Relaxed crystal structures

NiBi4 (P4/nbm), relaxed in r2SCAN+rVV10:
{"group": "P4/nbm", "origin": 2, "cell": {"a": 6.519, "c": 6.299}, "sites": [["Ni", "2a", 0.25, 0.25, 0], ["Bi", "8m", 0.0638, 0.9362, 0.2466]]}

NiHg4 (Im-3m), relaxed in r2SCAN+rVV10:
{"group": "Im-3m", "cell": {"a": 6.027}, "sites": [["Ni", "2a", 0, 0, 0], ["Hg", "8c", 0.25, 0.25, 0.25]]}

NiPt2Ag2 (R-3m), relaxed in r2SCAN+rVV10:
{"group": "R-3m", "cell": {"a": 2.774, "c": 33.732}, "sites": [["Ni", "3a", 0, 0, 0], ["Pt", "6c", 0, 0, 0.3932], ["Ag", "6c", 0, 0, 0.2022]]}

Ni3Pt2Ag2 (R-3m), relaxed in r2SCAN+rVV10:
{"group": "R-3m", "cell": {"a": 2.7, "c": 45.765}, "sites": [["Ni", "3a", 0, 0, 0], ["Ni", "6c", 0, 0, 0.2927], ["Pt", "6c", 0, 0, 0.42], ["Ag", "6c", 0, 0, 0.14]]}

NiPt2Hg2 (I4/mmm), relaxed in r2SCAN:
{"group": "I4/mmm", "cell": {"a": 2.924, "c": 19.846}, "sites": [["Ni", "2a", 0, 0, 0], ["Pt", "4e", 0, 0, 0.4225], ["Hg", "4e", 0, 0, 0.1828]]}

NaNi2Pt4Au3 (R-3m), relaxed in r2SCAN:
{"group": "R-3m", "cell": {"a": 5.571, "c": 34.484}, "sites": [["Ni", "3a", 0, 0, 0], ["Ni", "9e", 0.5, 0, 0], ["Pt", "6c", 0, 0, 0.392], ["Pt", "18h", 0.5007, 0.4993, 0.3919], ["Na", "6c", 0, 0, 0.2026], ["Au", "18h", 0.5, 0.5, 0.2031]]}

NiPt2Ag2 (I4/mmm), relaxed in r2SCAN:
{"group": "I4/mmm", "cell": {"a": 2.795, "c": 19.332}, "sites": [["Ni", "2a", 0, 0, 0], ["Pt", "4e", 0, 0, 0.414], ["Ag", "4e", 0, 0, 0.1946]]}

NiPt2AgAu (Cmmm), relaxed in r2SCAN+rVV10:
{"group": "Cmmm", "cell": {"a": 3.949, "b": 19.17, "c": 3.954}, "sites": [["Ni", "2a", 0, 0, 0], ["Ni", "2c", 0.5, 0, 0.5], ["Pt", "4i", 0, 0.4143, 0], ["Pt", "4j", 0, 0.0862, 0.5], ["Ag", "4i", 0, 0.195, 0], ["Au", "4j", 0, 0.3056, 0.5]]}

Ni2IrPt2AgAu (Cmmm), relaxed in r2SCAN+rVV10:
{"group": "Cmmm", "cell": {"a": 3.878, "b": 26.356, "c": 3.883}, "sites": [["Ir", "2a", 0, 0, 0], ["Ir", "2c", 0.5, 0, 0.5], ["Ni", "4i", 0, 0.4367, 0], ["Ni", "4j", 0, 0.0631, 0.5], ["Pt", "4i", 0, 0.1283, 0], ["Pt", "4j", 0, 0.372, 0.5], ["Ag", "4j", 0, 0.2092, 0.5], ["Au", "4i", 0, 0.2915, 0]]}

Ni2Pt4AgAu3 (C2/m), relaxed in r2SCAN+rVV10:
{"group": "C2/m", "cell": {"a": 7.897, "b": 7.904, "c": 9.826, "beta": 101.56}, "sites": [["Ni", "2a", 0, 0, 0], ["Ni", "2b", 0, 0.5, 0], ["Ni", "4e", 0.25, 0.25, 0], ["Pt", "4i", 0.292, 0, 0.1702], ["Pt", "4i", 0.7933, 0, 0.172], ["Pt", "8j", 0.0427, 0.2497, 0.1715], ["Ag", "4i", 0.0975, 0, 0.3896], ["Au", "4i", 0.5972, 0, 0.3882], ["Au", "8j", 0.3471, 0.2501, 0.3882]]}

NiPd2Au2 (I4/mmm), relaxed in r2SCAN+rVV10:
{"group": "I4/mmm", "cell": {"a": 2.82, "c": 18.776}, "sites": [["Ni", "2a", 0, 0, 0], ["Pd", "4e", 0, 0, 0.4151], ["Au", "4e", 0, 0, 0.1929]]}

Ni2Pd4AgAu3 (C2/m), relaxed in r2SCAN:
{"group": "C2/m", "cell": {"a": 8.029, "b": 8.048, "c": 9.603, "beta": 102.03}, "sites": [["Ni", "2a", 0, 0, 0], ["Ni", "2b", 0, 0.5, 0], ["Ni", "4e", 0.25, 0.25, 0], ["Pd", "4i", 0.2938, 0, 0.17], ["Pd", "4i", 0.7946, 0, 0.1722], ["Pd", "8j", 0.0412, 0.2499, 0.1713], ["Ag", "4i", 0.0972, 0, 0.3877], ["Au", "4i", 0.5968, 0, 0.3863], ["Au", "8j", 0.3463, 0.2502, 0.3863]]}

Ni2Pd4AgAu3 (C2/m), relaxed in r2SCAN+rVV10:
{"group": "C2/m", "cell": {"a": 7.973, "b": 7.999, "c": 9.568, "beta": 101.91}, "sites": [["Ni", "2a", 0, 0, 0], ["Ni", "2b", 0, 0.5, 0], ["Ni", "4e", 0.25, 0.25, 0], ["Pd", "4i", 0.2937, 0, 0.1706], ["Pd", "4i", 0.7945, 0, 0.1726], ["Pd", "8j", 0.0414, 0.2498, 0.1717], ["Ag", "4i", 0.0971, 0, 0.388], ["Au", "4i", 0.5968, 0, 0.3866], ["Au", "8j", 0.3463, 0.2502, 0.3866]]}

Ni2Pd4AgAu3 (P4mm), relaxed in r2SCAN+rVV10:
{"group": "P4mm", "cell": {"a": 2.806, "c": 18.829}, "sites": [["Ni", "1a", 0, 0, 0.0378], ["Pd", "1b", 0.5, 0.5, 0.1249], ["Au", "1a", 0, 0, 0.2332], ["Pd", "1b", 0.5, 0.5, 0.3402], ["Au", "1a", 0, 0, 0.447], ["Ag", "1b", 0.5, 0.5, 0.5594], ["Pd", "1a", 0, 0, 0.6654], ["Au", "1b", 0.5, 0.5, 0.7723], ["Pd", "1a", 0, 0, 0.8808], ["Ni", "1b", 0.5, 0.5, 0.9679]]}

Ni2Pd4AgAu3 (Pmma), relaxed in r2SCAN+rVV10:
{"group": "Pmma", "cell": {"a": 3.985, "b": 3.989, "c": 18.645}, "sites": [["Ni", "2e", 0.25, 0, 0.0349], ["Ni", "2f", 0.25, 0.5, 0.9651], ["Pd", "2e", 0.25, 0, 0.8781], ["Pd", "2f", 0.25, 0.5, 0.1218], ["Au", "2e", 0.25, 0, 0.2303], ["Au", "2f", 0.25, 0.5, 0.7693], ["Pd", "2e", 0.25, 0, 0.6625], ["Pd", "2f", 0.25, 0.5, 0.3378], ["Ag", "2e", 0.25, 0, 0.4442], ["Au", "2f", 0.25, 0.5, 0.5565]]}
